Relaxed surfaces of IrNiCo2 (Cmcm)

Miller indices refer to the conventional cell with roughly a = 5.1 Å, b = 8.8 Å, c = 4.1 Å. A slab's termination, or an adsorbate's site, needn't be the most stable one. Unless it was free, the lattice is the bulk crystal's, which may come from another functional.

A (001) slab (8 Co, 4 Ir and 4 Ni atoms, net moment 21.1 μB), relaxed in RPBE:
16
Lattice="5.195 0 0 -2.5975 4.506 0 0 0 20.5949" pbc="T T F"
Co 1.282 0.722 7.213
Co 3.913 0.722 7.213
Ir 0 3.002 7.198
Ni 2.598 3.014 7.167
Ir 2.598 1.498 9.239
Co -1.322 3.769 9.234
Co 1.322 3.769 9.234
Ni 0 1.476 9.259
Ni 2.598 3.03 11.336
Co 1.276 0.737 11.36
Co 3.919 0.737 11.36
Ir 0 3.008 11.356
Ni 0 1.492 13.428
Ir 2.598 1.504 13.397
Co -1.316 3.784 13.381
Co 1.316 3.784 13.381

A (001) slab with C added as an adsorbate (1 C, 8 Co, 4 Ir and 4 Ni atoms, net moment 19.6 μB), relaxed in RPBE with the first 8 atoms held:
17
Lattice="5.195 0 0 -2.5975 4.506 0 0 0 20.5949" pbc="T T F"
Ir 0 3.002 5.948
Ni 2.598 3.014 5.917
Co 1.282 0.722 5.963
Co 3.913 0.722 5.963
Ni 0 1.476 8.009
Ir 2.598 1.498 7.989
Co -1.322 3.769 7.984
Co 1.322 3.769 7.984
Co 1.259 0.747 10.101
Co 3.936 0.747 10.101
Ir 0 3.027 10.121
Ni 2.598 3.032 10.064
Ir 2.598 1.446 12.182
Ni 0 1.484 12.15
Co -1.262 3.81 12.186
Co 1.262 3.81 12.186
C 2.598 3.042 13.162

A (001) slab with C added as an adsorbate (1 C, 8 Co, 4 Ir and 4 Ni atoms, net moment 20.1 μB), relaxed in RPBE with the first 8 atoms held:
17
Lattice="5.195 0 0 -2.5975 4.506 0 0 0 20.5949" pbc="T T F"
Ir 0 3.002 5.948
Ni 2.598 3.014 5.917
Co 1.282 0.722 5.963
Co 3.913 0.722 5.963
Ni 0 1.476 8.009
Ir 2.598 1.498 7.989
Co -1.322 3.769 7.984
Co 1.322 3.769 7.984
Co 1.277 0.734 10.069
Co 3.924 0.731 10.099
Ir -0.015 2.99 10.126
Ni 2.587 3.033 10.079
Co 1.317 3.793 12.12
Ir 2.647 1.551 12.188
Co -1.34 3.745 12.182
Ni -0.018 1.511 12.258
C 1.354 0.717 13.229
